Relaxed structures: amorphous Co71B20P9

A learned potential made each cell by melting and quenching, and DFT then relaxed it at 0 K.

A cell of the glass, with its volume free (20 B, 71 Co and 9 P atoms), relaxed in r2SCAN:
100
Lattice="9.8916 0 0 0 9.8916 0 0 0 9.8916" pbc="T T T"
Co 0.375 7.292 0.038
Co 6.859 6.659 0.098
B 5.06 7.673 0.197
Co 9.625 0.669 0.526
Co 2.783 7.752 0.457
B 0.4 5.238 0.616
Co 2.081 4.047 0.702
Co 6.985 3.061 0.811
B 6.2 8.909 0.831
B 1.481 1.823 0.882
Co 4.317 5.953 0.937
Co 8.22 8.418 0.994
Co 4.548 3.547 1.173
Co 2.739 0.09 1.44
Co 5.097 0.96 1.359
Co 9.587 3.415 1.444
P 6.456 5.032 1.439
Co 8.846 6.019 1.762
Co 0.798 8.653 1.921
Co 1.673 6.149 2.03
Co 4.669 8.328 2.083
Co 8.087 1.702 2.227
Co 2.962 2.272 2.212
B 3.214 4.702 2.377
B 8.988 9.777 2.365
Co 0.658 1.266 2.642
Co 6.803 9.576 2.642
B 3.745 6.508 2.734
Co 6.714 6.964 2.755
Co 5.733 2.398 3.018
Co 1.52 3.807 3.137
Co 7.555 4.144 3.076
B 9.6 4.677 3.088
Co 5.108 4.976 3.228
B 2.166 0.222 3.375
Co 8.838 7.966 3.394
Co 2.671 8.131 3.397
Co 4.001 0.788 3.636
B 0.836 7.209 3.589
B 8.603 5.963 3.84
B 7.511 2.358 4.138
Co 9.521 2.81 4.126
Co 3.749 3.286 4.223
Co 2.689 5.629 4.223
P 5.127 9.048 4.197
Co 8.473 0.512 4.273
Co 4.782 7.007 4.445
Co 0.724 9.316 4.431
Co 1.904 1.768 4.726
Co 6.851 5.691 4.941
Co 6.987 8.211 4.882
Co 6.231 0.846 5.043
B 8.203 4.052 5.017
Co 0.269 5.055 4.991
Co 6.034 3.42 5.12
B 1.946 3.847 5.098
B 8.909 8.77 5.336
Co 1.418 7.286 5.547
Co 2.814 9.385 5.542
Co 8.827 6.898 5.704
P 0.065 1.021 5.863
Co 4.092 1.576 5.938
Co 4.459 5.054 5.858
Co 8.128 2.293 6.092
P 3.473 7.045 6.303
Co 0.59 3.176 6.541
Co 5.089 8.661 6.498
B 6.182 2.107 6.583
Co 2.155 5.132 6.599
Co 7.619 9.508 6.787
Co 8.488 4.754 6.901
B 0.35 6.126 6.901
Co 6.639 6.836 7.017
Co 0.265 8.827 6.981
P 6.278 4.659 7.081
Co 1.853 1.145 7.203
Co 4.68 3.156 7.569
P 3.574 9.866 7.619
P 2.465 3.196 7.739
Co 5.664 0.758 7.826
Co 9.196 1.128 7.988
B 9.099 3.264 8.099
Co 1.912 7.126 8.054
Co 7.16 2.868 8.227
Co 8.683 6.888 8.236
Co 4.553 6.942 8.324
Co 0.677 4.932 8.514
Co 3.342 4.954 8.728
Co 6.566 8.562 8.677
P 8.871 9.054 8.866
Co 0.803 2.547 9.106
Co 5.746 4.728 9.198
Co 1.639 9.523 9.158
Co 3.192 1.922 9.525
P 5.393 2.241 9.456
Co 8.418 4.69 9.541
Co 4.341 9.413 9.551
B 8.648 2.368 9.668
B 1.956 5.967 9.831
Co 7.211 0.688 9.879

A cell of the glass, with its volume free (20 B, 71 Co and 9 P atoms), relaxed in r2SCAN:
100
Lattice="9.8848 0 0 0 9.8848 0 0 0 9.8848" pbc="T T T"
Co 3.394 8.372 0.121
Co 5.718 7.383 0.286
Co 8.727 1.662 0.506
Co 3.92 4.283 0.492
Co 9.14 8.688 0.477
P 2.834 2.195 0.911
Co 1.469 4.878 0.895
Co 6.332 5.131 0.939
B 7.201 3.113 1.04
P 9.493 6.416 0.978
Co 1.522 7.384 1.008
Co 4.091 0.44 1.117
Co 8.883 4.248 1.211
Co 5.286 2.666 1.429
Co 6.722 9.513 1.433
Co 3.626 6.416 1.463
Co 1.513 9.823 1.453
B 4.86 8.383 1.714
Co 0.775 2.288 1.997
Co 7.477 7.22 2.041
P 9.121 0.316 2.092
B 5.51 6.734 2.293
Co 2.686 3.639 2.645
B 0.68 4.268 2.638
Co 7.34 1.74 2.681
P 5.353 0.793 2.794
Co 4.754 4.885 2.835
Co 9.843 8.016 2.755
Co 3.144 8.53 2.805
Co 6.93 4.113 2.975
Co 9.048 5.664 3.07
Co 1.845 6.143 3.057
Co 2.998 1.134 3.216
Co 9.02 3.302 3.552
Co 5.811 8.28 3.643
Co 0.665 0.405 3.749
B 6.29 6.161 3.829
Co 8.036 9.409 3.772
Co 4.934 2.718 3.914
B 1.533 8.027 3.91
B 8.685 1.383 4.247
B 4.211 9.455 4.276
B 0.27 6.661 4.374
Co 4.112 6.76 4.355
Co 0.702 4.608 4.623
Co 8.036 7.265 4.588
Co 3.111 4.685 4.715
Co 6.166 0.569 4.781
P 2.323 2.528 4.795
Co 7.788 4.988 5.02
Co 7.357 2.599 5.231
Co 0.054 8.512 5.23
Co 5.453 4.599 5.254
Co 2.401 9.235 5.273
Co 0.175 2.324 5.425
Co 3.977 1.115 5.517
Co 1.993 6.794 5.477
B 0.657 0.496 5.797
B 5.464 2.374 5.825
Co 6.171 6.74 5.933
B 6.859 8.844 5.886
Co 8.393 0.466 6.124
Co 4.702 8.611 6.117
Co 9.659 6.059 6.338
Co 3.791 3.304 6.572
Co 8.812 3.811 6.735
Co 1.506 4.186 6.743
Co 3.744 5.784 6.796
B 0.822 7.712 6.844
Co 2.007 1.644 6.862
Co 8.478 7.996 7.04
Co 6.061 0.84 7.143
P 7.671 5.661 7.336
Co 6.143 3.387 7.357
B 1.588 6.165 7.372
P 3.724 0.32 7.508
B 7.757 2.083 7.484
Co 0.487 9.53 7.546
Co 2.576 8.222 7.691
Co 6.449 8.047 7.905
Co 9.768 1.988 8.006
B 4.227 4.188 8.291
P 4.459 7.375 8.266
Co 5.709 5.588 8.419
Co 8.06 0.117 8.521
Co 0.205 4.907 8.602
Co 0.41 7.229 8.7
Co 2.241 3.349 8.813
Co 4.351 2.101 8.871
Co 7.844 3.873 8.957
Co 2.745 5.96 9.023
Co 2.245 0.722 9.098
Co 5.432 9.68 9.185
B 0.134 0.374 9.376
Co 6.634 1.812 9.352
B 5.704 3.698 9.41
Co 7.925 6.511 9.382
B 1.321 8.871 9.448
B 7.317 8.455 9.661
P 0.313 3.102 9.822

A cell of the glass, with its volume free (20 B, 71 Co and 9 P atoms), relaxed in r2SCAN:
100
Lattice="9.9106 0 0 0 9.9106 0 0 0 9.9106" pbc="T T T"
Co 5.89 2.398 0.026
B 5.153 6.813 0.013
B 6.156 8.337 0.011
Co 4.692 4.673 0.236
Co 4.232 0.593 0.256
Co 2.351 8.877 0.267
Co 9.483 0.872 0.488
Co 3.071 6.54 0.516
Co 7.285 6.619 0.634
B 0.212 8.864 0.588
Co 0.966 3.239 0.682
B 1.386 5.301 0.664
Co 6.483 0.129 1.033
Co 1.947 1.189 1.064
Co 9.22 5.19 1.069
P 3.729 2.947 1.293
Co 4.62 8.392 1.287
Co 6.914 4.295 1.469
B 9.108 3.25 1.554
Co 7.585 2.048 1.803
Co 9.024 7.722 1.941
Co 5.304 6.147 2.058
Co 1.163 6.58 2.202
Co 5.165 1.775 2.375
P 2.781 7.916 2.418
Co 0.98 9.273 2.392
Co 3.213 4.873 2.502
Co 6.712 8.031 2.487
Co 3.371 0.17 2.628
Co 0.061 1.741 2.653
Co 0.834 4.294 2.797
B 5.533 9.667 2.775
Co 7.767 5.984 2.949
Co 2.482 2.521 3.047
Co 7.82 0.158 3.153
Co 8.496 3.76 3.399
B 1.603 0.868 3.736
Co 5.92 4.45 3.671
Co 4.48 8.018 3.761
B 4.422 5.889 3.907
B 0.579 7.951 3.861
Co 6.59 2.094 4.14
B 8.559 1.773 4.226
Co 0.014 6.056 4.256
B 6.406 8.953 4.327
Co 4.281 2.968 4.405
Co 2.479 6.503 4.356
Co 8.37 8.04 4.374
Co 4.793 0.408 4.496
Co 9.784 9.894 4.509
Co 2.356 9.12 4.623
Co 2.102 4.218 4.79
Co 6.221 6.757 4.767
Co 0.483 2.467 4.886
P 7.966 5.332 5.097
Co 2.764 1.545 5.45
Co 7.499 0.452 5.691
Co 8.09 3.198 5.694
Co 4.406 5.168 5.736
P 5.923 3.363 5.875
Co 0.686 7.932 5.961
Co 3.62 7.501 6.147
B 3.841 9.571 6.133
Co 9.897 4.718 6.205
B 3.262 3.65 6.317
Co 5.758 8.755 6.28
B 9.043 9.123 6.415
Co 0.813 0.579 6.51
Co 5.137 1.326 6.559
B 5.456 6.79 6.644
Co 8.29 7.08 6.556
B 2.242 8.996 6.663
Co 6.649 5.181 6.908
Co 2.194 5.463 6.856
Co 1.507 2.895 7.163
B 3.477 2.233 7.267
B 7.627 8.899 7.428
P 9.244 2.92 7.484
P 0.246 6.559 7.609
Co 6.996 2.392 7.716
Co 4.826 3.625 7.806
Co 8.663 0.699 7.949
Co 2.99 0.414 7.954
Co 4.271 6.105 8.133
Co 2.243 7.561 8.111
Co 6.557 7.371 8.237
Co 6.248 0.114 8.514
B 4.694 1.607 8.467
Co 0.597 9.199 8.495
Co 0.538 4.606 8.688
Co 8.335 5.717 8.685
Co 4.353 8.45 8.688
P 1.148 1.415 8.858
P 6.607 4.419 9.047
P 2.705 4.8 9.024
Co 3.01 2.63 9.196
B 7.588 1.247 9.628
Co 8.441 3.177 9.559
Co 8.186 8.756 9.642
Co 0.428 7.011 9.764

A cell of the glass, with its volume free (20 B, 71 Co and 9 P atoms), relaxed in r2SCAN:
100
Lattice="9.9113 0 0 0 9.9113 0 0 0 9.9113" pbc="T T T"
Co 5.763 2.037 0.404
Co 3.861 6.775 0.405
Co 3.871 3.976 0.538
B 3.373 1.865 0.642
Co 9.851 6.767 0.564
Co 7.918 8.285 0.621
Co 8.038 0.878 0.786
B 1.88 6.901 0.843
Co 9.448 3.118 0.87
Co 2.298 8.849 0.856
B 7.509 2.816 1.243
B 1.554 4.018 1.157
Co 8.126 5.18 1.227
Co 6.229 6.723 1.236
Co 5.957 9.303 1.292
Co 1.433 1.196 1.411
Co 6.019 4.145 1.62
B 4.651 2.592 2.036
Co 9.814 9.15 2.007
Co 3.906 0.542 2.121
Co 2.71 5.474 2.079
B 4.704 5.696 2.051
B 0.7 2.954 2.393
Co 0.283 5.061 2.433
Co 2.716 2.974 2.47
Co 3.842 7.802 2.545
Co 6.469 1.633 2.688
Co 8.657 7.158 2.667
Co 1.259 7.323 2.711
Co 9.412 1.381 2.956
Co 8.222 3.52 3.048
B 6.695 7.686 3.024
P 2.109 9.362 3.111
Co 7.76 9.494 3.21
Co 6.654 5.654 3.367
P 5.499 9.295 3.401
Co 4.527 4.279 3.595
B 8.598 5.395 3.62
B 3.832 6.145 3.716
Co 4.428 1.853 4.032
Co 1.817 1.349 4.155
B 7.84 1.669 4.196
Co 0.484 3.38 4.292
Co 2.147 5.024 4.335
B 2.931 3.143 4.404
Co 9.879 8.782 4.408
Co 5.26 7.317 4.545
Co 0.122 6.267 4.714
Co 6.474 3.136 4.794
Co 2.635 7.431 4.761
Co 3.857 9.523 4.756
Co 7.752 7.455 4.965
Co 6.258 0.557 5.092
B 8.559 3.092 5.124
B 5.842 5.168 5.135
Co 9.53 1.311 5.514
Co 7.851 5.084 5.474
Co 4.005 5.554 5.78
P 8.194 9.487 5.811
Co 4.411 3.161 5.945
B 7.569 1.664 6.019
B 4.579 1.027 6.051
Co 2.068 3.173 6.143
B 4.163 7.755 6.093
P 1.013 7.708 6.177
P 1.677 0.946 6.342
Co 9.889 4.347 6.395
Co 1.77 5.753 6.825
Co 6.146 6.781 6.87
Co 2.65 8.968 6.857
Co 9.16 6.652 7.025
Co 6.008 4.421 7.088
Co 8.091 3.15 7.167
Co 5.1 9.21 7.151
Co 0.133 9.359 7.208
Co 5.979 1.68 7.416
B 7.948 5.111 7.542
Co 3.469 1.712 7.614
Co 0.408 2.293 7.643
Co 7.648 8.482 7.696
Co 3.844 6.737 7.832
B 1.418 4.012 7.915
Co 3.423 4.308 7.906
Co 8.284 0.924 8.026
Co 1.395 7.545 8.608
P 5.084 3.214 8.659
Co 1.903 0.405 8.83
B 9.2 7.66 8.771
Co 9.612 4.759 8.863
P 3.395 8.545 8.875
P 6.54 0.135 9.113
Co 7.644 6.364 9.063
Co 5.704 7.906 9.12
Co 5.454 5.477 9.194
Co 7.295 3.818 9.292
P 0.003 1.477 9.536
Co 1.885 2.869 9.524
Co 1.935 5.323 9.533
Co 4.317 0.355 9.562
Co 9.866 9.263 9.676
